Relaxed structures: amorphous Si69Ca31 oxynitride with 32% N

A learned potential made each cell by melting and quenching, and DFT then relaxed it at 0 K.

A cell of the glass, with its volume free (Ca12N18O39Si27), relaxed in r2SCAN+rVV10:
96
Lattice="10.7739 0 0 0 10.7739 0 0 0 10.7739" pbc="T T T"
O 9.923 10.07 0.014
Ca 7.688 2.832 0.071
Si 2.767 0.708 0.205
N 1.492 7.166 0.29
Ca 7.869 8.851 0.35
O 6.432 10.625 0.296
Ca 3.944 3.728 0.379
O 7.324 5.098 0.468
O 9.39 7.195 0.778
O 1.739 10.419 0.813
Si 6.189 6.13 0.945
O 9.748 2.481 1.139
O 3.493 1.671 1.235
Si 0.192 10.117 1.227
O 1.983 4.232 1.309
Si 0.16 7.197 1.291
O 4.906 5.373 1.597
Ca 5.326 0.747 2.217
O 6.725 2.548 2.211
O 6.711 7.207 2.234
O 4.29 8.524 2.188
O 0.155 5.832 2.296
N 0.398 8.682 2.255
N 10.474 0.304 2.607
Si 10.162 2.02 2.627
Si 1.234 4.603 2.683
Si 5.591 8.117 3.041
O 0.637 3.053 3.137
Ca 8.8 6.458 3.279
Ca 2.51 8.346 3.586
O 6.23 9.539 3.555
Si 10.447 9.602 3.57
Si 7.352 2.429 3.694
Ca 4.492 4.693 3.768
N 9.045 2.346 3.87
N 2.118 5.125 4.038
N 9.181 8.698 4.115
O 4.147 2.527 4.256
O 5.091 7.284 4.362
N 6.514 1.179 4.458
O 9.831 4.899 4.534
N 7.241 3.781 4.838
O 0.872 9.868 4.783
Si 8.962 3.682 5.009
Si 6.304 10.363 5.011
O 7.469 7.138 5.169
Si 5.069 1.75 5.3
Ca 0.988 3.216 5.455
Si 2.075 5.894 5.524
N 4.756 0.055 5.657
Si 5.98 6.906 5.74
N 2.807 7.362 5.66
Si 8.565 8.562 5.666
O 5.493 5.362 5.937
N 7.183 9.526 6.168
O 0.602 5.952 6.333
Si 6.481 4.084 6.39
O 9.592 9.841 6.449
Si 0.415 10.001 6.381
O 9.553 3.181 6.496
O 2.725 4.73 6.547
N 5.472 2.713 6.692
O 9.171 7.433 6.789
O 0.86 8.468 7.031
Si 10.656 7.098 7.196
O 5.758 7.66 7.183
Si 2.612 8.016 7.175
O 3.077 9.537 7.242
Si 4.245 10.606 7.253
N 0.795 0.46 7.398
N 7.464 4.442 7.672
Si 6.605 9.011 7.727
N 3.547 1.288 7.782
O 1.502 2.978 7.809
Si 8.774 3.411 8.011
Si 2.49 4.277 8.071
Si 1.899 1.401 8.161
Si 4.771 2.46 8.238
N 5.524 10.183 8.336
N 2.747 7.252 8.616
Ca 9.341 10.711 8.635
O 8.538 1.958 8.704
O 3.909 3.823 8.718
O 10.724 6.822 8.787
O 7.782 8.77 8.803
O 9.591 4.234 9.166
O 1.708 4.988 9.294
Ca 8.279 6.121 9.332
Si 1.472 6.651 9.506
N 5.517 1.99 9.666
Si 5.479 0.305 9.845
O 1.866 1.539 9.846
O 3.922 10.522 10.318
Ca 0.392 3.458 10.508
O 5.931 7.247 10.579
Ca 3.785 8.128 10.661

A cell of the glass, with its volume free (Ca13N20O41Si29), relaxed in r2SCAN+rVV10:
103
Lattice="10.971 0 0 0 10.971 0 0 0 10.971" pbc="T T T"
Si 6.511 1.008 0.12
Ca 5.224 6.319 0.416
Ca 9.168 10.654 0.369
Si 3.605 0.332 0.455
Si 1.032 1.703 0.529
Si 8.338 7.8 0.485
O 2.695 1.699 0.561
Ca 9.16 4.743 0.57
O 4.617 4.166 0.769
O 4.549 8.492 0.751
Si 2.871 8.629 0.758
N 5.24 0.22 0.978
O 7.755 1.448 1.176
O 2.725 10.189 1.289
O 9.421 6.971 1.377
N 7.276 8.82 1.381
Si 5.712 9.49 1.439
N 2.004 7.536 1.695
O 7.478 4.078 1.881
O 0.591 1.804 2.114
O 2.25 4.616 2.085
Si 3.923 4.326 2.178
Si 7.654 2.593 2.384
O 4.127 5.97 2.59
O 9.868 10.777 2.629
Si 2.456 6.232 2.702
O 5.37 9.582 3.03
Si 10.362 1.262 3.111
O 6.532 1.825 3.307
N 9.121 2.458 3.277
N 4.22 3.372 3.526
Ca 0.757 9.004 3.461
Ca 8.117 6.858 3.566
Ca 7.755 10.472 3.724
Ca 1.731 3.213 3.925
O 10.294 7.288 3.926
Si 5.104 2.08 4.065
O 4.348 0.681 4.194
O 10.554 4.566 4.199
N 1.805 6.079 4.251
Si 4.393 10.018 4.279
O 0.179 1.334 4.536
Si 0.167 6.101 4.539
O 5.993 6.947 4.452
N 2.832 9.524 4.473
Si 9.205 3.654 4.562
O 7.974 4.645 4.791
Ca 5.579 4.928 5.155
N 7.827 8.638 5.179
O 5.307 9.464 5.513
O 5.642 2.407 5.602
Si 6.258 8.097 5.556
N 9.057 0.059 5.664
O 0.849 8.775 5.846
Si 10.206 1.227 5.977
O 9.591 2.845 5.951
Si 2.497 9.062 6.028
O 1.975 3.212 6.088
O 10.904 6.239 6.247
Si 8.604 9.571 6.355
Ca 2.222 5.473 6.69
O 3.005 7.671 6.692
O 4.317 5.364 6.99
O 5.959 7.409 7.02
Si 0.152 7.776 6.963
Si 5.931 1.876 7.101
N 0.329 1.123 7.232
Si 1.487 2.321 7.335
N 9.766 8.67 7.336
N 2.695 9.879 7.649
N 5.254 0.446 7.747
Ca 9.712 4.633 7.696
N 7.611 9.586 7.821
N 7.477 1.596 7.887
Si 4.969 6.504 7.944
O 5.713 3.271 7.966
O 2.85 1.713 8.107
Si 3.63 0.226 8.243
O 0.823 3.573 8.285
O 8.253 6.732 8.4
N 1.043 7.59 8.354
Si 6.912 0.005 8.465
Si 2.631 8.22 8.458
Si 8.623 8.382 8.589
Ca 0.446 10.314 8.682
O 3.996 7.449 8.909
Si 7.042 2.91 8.958
N 5.715 5.68 9.203
N 8.075 4.176 9.306
Si 7.34 5.722 9.345
Ca 4.171 3.735 9.601
Si 0.948 4.28 9.783
O 2.361 4.97 9.868
O 10.646 5.275 9.852
O 3.646 10.969 9.851
N 7.218 10.899 10.092
N 9.209 8.563 10.175
O 2.274 8.663 10.202
O 6.15 2.402 10.295
Ca 0.388 7.254 10.632
O 0.306 0.496 10.729
O 0.56 3.141 10.905
O 7.521 6.429 10.871

A cell of the glass, with its volume free (Ca12N18O39Si27), relaxed in r2SCAN+rVV10:
96
Lattice="10.7201 0 0 0 10.7201 0 0 0 10.7201" pbc="T T T"
Si 9.014 0.968 0.389
O 5.008 5.6 0.377
Ca 3.923 8.635 0.411
N 8.922 10.046 0.376
O 10.622 7.153 0.51
Si 9.146 6.463 0.632
Si 6.591 2.488 0.683
O 7.939 7.548 0.727
Si 1.242 6.264 0.93
O 1.846 10.314 0.876
Ca 3.674 1.054 1.139
O 10.524 1.29 1.071
N 7.983 1.895 1.369
N 2.321 7.348 1.518
Ca 3.449 4.535 1.629
O 5.273 2.811 1.677
Si 0.972 0.444 1.938
Ca 9.955 3.439 1.861
O 8.9 5.506 1.864
O 0.912 5.082 1.983
O 4.721 10.073 2.131
Ca 6.512 6.383 2.194
N 2.026 1.409 2.81
O 4.481 7.586 2.862
O 0.062 10.192 2.905
Si 2.812 7.516 3.062
N 6.973 8.693 3.132
Ca 7.77 0.406 3.221
Si 5.332 9.029 3.171
Si 5.488 2.974 3.347
N 6.19 4.492 3.485
O 6.157 1.665 3.944
N 3.782 3.181 3.877
Ca 10.381 5.717 3.934
O 2.587 6.091 3.919
O 9.951 8.028 3.905
Si 2.111 2.459 4.075
O 0.564 3.17 4.072
Si 0.432 9.198 4.128
Si 8.201 8.252 4.242
N 2.102 8.71 4.158
N 8.886 3.923 4.258
Si 7.454 4.725 4.555
N 7.883 6.568 4.697
O 4.678 9.25 4.678
O 9.426 1.309 4.862
Si 9.898 2.9 5.088
N 8.227 9.606 5.269
Si 2.719 5.976 5.529
Si 3.258 8.998 5.512
Si 3.896 3.398 5.567
O 0.173 9.943 5.563
Si 9.421 10.645 5.81
N 2.357 2.717 5.877
O 3.91 4.991 6.022
O 1.348 5.315 6.108
O 3.167 7.402 6.143
N 6.845 4.803 6.214
Si 7.273 6.455 6.302
O 5.083 2.705 6.447
Ca 6.076 9.787 6.383
N 10.359 3.257 6.668
Si 1.216 3.709 6.741
O 6.181 7.524 6.788
N 3.529 9.965 6.815
O 9.138 0.485 7.298
Si 6.197 3.652 7.277
O 8.564 6.465 7.358
O 7.515 2.7 7.659
Ca 4.459 6.736 8.026
N 6.574 0.286 8.219
Si 7.958 1.166 8.187
O 1.847 3.79 8.28
Si 2.943 9.785 8.38
Ca 3.694 2.193 8.513
N 5.224 4.174 8.571
Ca 9.317 3.791 8.695
O 1.534 10.453 8.682
Si 8.107 6.826 8.853
O 3.146 8.289 9.035
O 8.39 8.376 9.135
O 6.614 6.276 9.219
O 4.053 10.716 9.394
O 8.807 1.603 9.553
Si 5.737 10.696 9.61
O 9.022 5.843 9.815
Si 1.589 3.917 9.936
Si 5.886 4.927 9.919
Ca 0.355 9.37 10.129
O 0.073 3.629 10.312
O 1.924 5.497 10.339
O 5.731 1.45 10.447
N 6.121 9.312 10.448
O 2.784 3.014 10.58
O 6.972 3.893 10.613
Si 7.748 8.993 10.591

A cell of the glass, with its volume free (Ca12N18O39Si27), relaxed in r2SCAN+rVV10:
96
Lattice="10.7351 0 0 0 10.7351 0 0 0 10.7351" pbc="T T T"
Ca 0.188 2.29 0.087
Si 6.028 3.852 0.083
O 0.705 0.172 0.361
Si 7.853 1.838 0.53
Si 3.703 1.851 0.515
Si 3.739 5.669 0.723
O 3.982 7.237 0.669
Si 4.25 8.77 0.757
O 7.488 9.123 0.81
O 2.793 9.486 0.782
O 5.266 5.048 0.911
Ca 0.323 6.114 1.139
N 7.05 3.141 1.196
O 9.094 1.332 1.407
O 2.476 2.527 1.422
Ca 9.869 9.754 1.36
O 4.437 0.911 1.593
O 0.326 3.841 1.891
N 2.576 5.327 1.853
N 5.098 9.071 2.194
Si 1.915 3.898 2.33
Si 6.813 9.113 2.293
O 9.984 7.579 2.417
Si 5.009 10.734 2.825
Ca 9.103 3.267 2.94
Ca 6.133 4.516 2.966
O 8.35 5.47 2.964
N 6.75 10.678 3.022
O 7.512 7.978 3.179
Si 8.827 6.947 3.341
O 0.167 10.719 3.286
Ca 2.109 0.998 3.388
O 4.35 3.146 3.485
N 1.874 3.541 4.091
N 4.038 10.684 4.164
O 5.611 6.21 4.396
Si 7.481 0.4 4.481
O 8.204 1.895 4.613
Ca 4.771 8.249 4.558
Si 10.467 10.208 4.741
Si 3.515 3.32 4.83
O 9.972 4.288 4.781
N 8.716 9.988 4.863
O 0.559 8.759 4.975
N 9.203 7.162 5.126
N 6.517 3.88 5.242
Si 0.749 4.258 5.168
O 1.215 6.02 5.445
N 6.217 0.898 5.56
Si 5.525 5.181 5.612
Si 4.496 0.651 5.678
Si 8.201 8.559 5.695
Si 7.025 2.407 5.819
N 3.823 4.784 5.779
Si 0.116 7.451 5.79
O 6.626 8.476 5.884
O 0.212 0.403 5.959
N 3.566 2.079 6.01
Ca 8.424 5.106 6.149
O 3.459 7.524 6.161
Si 2.816 6.1 6.274
O 0.956 3.657 6.657
O 4.052 10.381 6.875
O 6.19 5.711 7.031
O 9.018 8.787 7.096
Ca 1.959 0.542 7.291
N 7.659 2.408 7.354
O 0.526 7.578 7.358
Ca 9.122 0.456 7.613
O 2.507 5.613 7.764
Ca 5.171 8.686 7.809
Si 0.226 3.397 8.124
Ca 3.841 3.619 8.056
O 9.443 4.157 8.118
O 0.126 1.795 8.359
O 8.045 6.762 8.476
Si 8.06 3.335 8.647
Si 6.571 6.009 8.63
Si 8.542 8.371 8.652
N 7.31 9.507 8.796
Si 0.605 8.099 8.989
O 1.704 9.49 9.012
O 5.46 6.927 9.205
N 6.795 4.392 9.327
Si 1.918 5.484 9.293
N 1.134 4.002 9.377
N 9.887 8.668 9.599
O 8.629 2.401 9.875
N 1.254 6.865 9.898
O 3.391 5.11 9.966
O 2.958 0.954 10.062
O 5.104 9.478 10.286
Si 6.713 9.897 10.26
O 4.714 2.822 10.407
Si 1.997 10.345 10.397
O 6.818 0.719 10.688

A cell of the glass, with its volume free (Ca13N20O41Si29), relaxed in r2SCAN+rVV10:
103
Lattice="11.0882 0 0 0 11.0882 0 0 0 11.0882" pbc="T T T"
N 10.133 9.674 0.246
Si 9.653 8.008 0.58
Ca 6.13 0.488 0.668
N 10.837 6.843 0.666
Si 0.514 10.408 0.763
O 7.793 4.396 0.89
O 0.726 2.596 0.977
O 2.443 6.65 1.009
Ca 10.145 4.604 1.175
N 1.513 9.119 1.278
O 4.182 9.311 1.356
Si 1.095 7.395 1.488
Si 5.529 8.33 1.458
O 6.607 9.473 1.914
O 8.498 11.064 2.028
O 0.163 0.269 2.074
N 8.951 8.174 2.205
Si 0.087 1.845 2.281
O 9.591 2.356 2.268
O 5.478 6.997 2.302
Si 2.833 9.522 2.268
O 6.785 1.885 2.385
Si 8.28 1.446 2.711
Si 8.06 9.589 2.719
O 2.308 4.355 2.796
Ca 7.108 5.436 2.84
O 2.821 11.061 2.776
Ca 3.516 6.089 2.946
O 9.405 5.572 3.012
N 0.53 7.326 3.17
Si 9.9 7.094 3.268
O 2.877 8.478 3.519
O 0.72 2.445 3.645
Si 2.201 3.277 3.927
Si 3.188 0.671 4.222
N 3.568 2.29 4.169
N 7.898 9.878 4.334
O 8.389 1.474 4.386
Si 1.598 7.823 4.42
Ca 5.909 1.977 4.499
O 6.21 4.163 4.578
O 10.396 11.046 4.673
O 9.443 7.414 4.839
O 4.437 10.836 4.76
Si 8.784 11.057 5.099
O 6.318 6.709 5.193
N 2.391 6.626 5.261
O 0.922 9.029 5.285
N 1.969 0.499 5.386
O 1.856 3.905 5.436
Ca 10.069 3.349 5.503
Si 0.602 10.596 5.5
Si 6.667 5.21 5.783
N 8.36 5.022 6.029
Si 9.537 6.233 5.989
Ca 7.452 8.461 6.094
Si 1.558 5.431 6.165
N 10.97 5.449 6.232
Si 4.754 10.578 6.376
Ca 4.371 7.119 6.566
O 5.432 9.17 6.577
O 5.514 0.879 6.708
Ca 3.804 3.452 6.691
N 8.655 0.007 6.755
Si 2.14 0.448 7.116
N 5.622 5.043 7.12
N 0.489 11.028 7.205
O 3.331 10.403 7.319
O 9.09 7.179 7.38
O 2.435 5.242 7.543
O 9.756 2.858 7.705
Si 9.971 10.881 7.766
O 2.77 1.658 8.027
Ca 9.278 4.966 8.345
Ca 6.924 1.15 8.395
O 6.453 7.728 8.636
N 9.852 9.409 8.623
Si 5.69 4.474 8.685
N 4.983 2.98 8.75
Si 9.857 7.742 8.756
O 11.087 6.761 8.948
O 3.701 7.772 9.11
Si 10.109 2.313 9.165
N 9.582 0.707 9.273
Si 3.911 1.898 9.337
O 7.242 4.344 9.317
O 0.578 2.568 9.509
Ca 2.045 6.103 9.629
Si 5.13 7.221 9.597
O 4.991 5.61 9.708
O 4.602 0.503 9.854
Si 7.243 8.375 9.96
Ca 3.157 9.852 9.976
Si 9.311 10.279 10.004
O 7.611 10.023 10.073
O 9.393 3.388 10.242
N 8.734 7.59 10.198
O 2.933 2.475 10.53
O 7.182 2.007 10.58
N 1.386 0.212 10.724
Si 1.432 1.876 10.726
Si 7.745 3.495 10.669
N 5.87 8.042 10.913

A cell of the glass, with its volume free (Ca12N18O39Si27), relaxed in r2SCAN+rVV10:
96
Lattice="10.7543 0 0 0 10.7543 0 0 0 10.7543" pbc="T T T"
Si 3.42 3.253 0.057
O 2.842 10.409 0.208
Ca 0.641 9.658 0.255
O 7.244 0.628 0.732
N 2.467 4.556 0.744
O 2.468 7.312 0.731
Ca 7.612 8.94 0.828
N 4.432 2.592 1.175
O 9.661 3.651 1.158
O 7.879 6.787 1.436
O 5.25 8.984 1.359
N 6.207 4.857 1.581
Ca 5.173 0.6 1.924
Ca 9.01 1.545 1.882
Ca 2.049 1.531 2.021
O 0.203 0.246 2.115
Ca 9.89 5.783 2.086
Si 5.206 3.687 2.193
Si 1.973 7.575 2.267
N 0.536 8.356 2.426
Si 2.347 4.538 2.511
Si 6.895 6.044 2.532
N 8.702 9.707 2.645
Si 4.891 8.462 2.844
O 1.671 6.05 2.875
Si 10.394 9.672 2.961
O 6.218 2.638 3.075
O 1.289 3.487 3.13
N 3.915 4.389 3.118
O 3.251 8.195 3.078
N 5.786 7.136 3.329
O 3.522 1.205 3.558
O 8.078 5.598 3.697
O 5.173 9.666 3.947
O 8.089 1.153 3.989
Si 8.474 10.298 4.2
Si 6.849 2.133 4.481
N 10.119 10.034 4.685
Si 4.212 4.491 4.804
N 5.944 4.931 4.852
Si 5.348 6.539 4.893
Si 3.893 1.664 5.058
N 5.647 1.216 5.24
Si 7.68 4.911 5.211
Ca 1.997 7.284 5.196
O 7.727 3.224 5.309
O 7.401 9.831 5.317
Si 5.83 10.258 5.347
N 3.798 6.075 5.39
N 3.468 3.214 5.606
Ca 0.94 3.302 5.591
O 9.428 4.895 5.706
O 10.214 7.483 5.65
O 5.989 7.548 5.987
Si 10.436 9.093 6.047
O 3.145 0.598 6.072
O 1.095 5.482 6.212
Si 10.353 6.023 6.447
O 1.312 9.13 6.414
O 7.487 5.643 6.779
O 5.149 9.873 6.769
O 10.263 2.191 7.245
Si 6.734 7.005 7.327
Si 3.874 10.712 7.38
O 5.747 3.43 7.488
Ca 8.087 3.301 7.62
N 10.015 9.604 7.594
Ca 4.05 5.114 7.661
O 7.779 8.154 7.691
O 10.134 6.36 8.031
Si 1.139 9.645 8.051
N 2.886 9.79 8.364
N 4.147 1.152 8.595
Si 5.196 2.497 8.649
O 5.761 6.67 8.583
Si 8.734 9.095 8.586
Si 10.649 1.777 8.753
N 0.995 0.45 8.963
O 1.02 8.286 9.102
O 7.719 10.264 9.181
O 6.634 1.976 9.284
O 2.881 6.17 9.257
Si 10.505 7.224 9.357
O 0.288 3.238 9.507
O 4.334 3.675 9.506
Si 2.71 0.579 9.569
O 8.572 4.374 9.562
N 9.225 1.695 9.895
Ca 3.843 8.323 9.886
Si 7.682 0.946 9.966
N 9.3 8.243 9.961
Si 9.616 3.417 10.32
Ca 6.92 5.563 10.316
O 2.407 2.056 10.389
O 0.389 6.171 10.495
Si 2.048 5.931 10.578
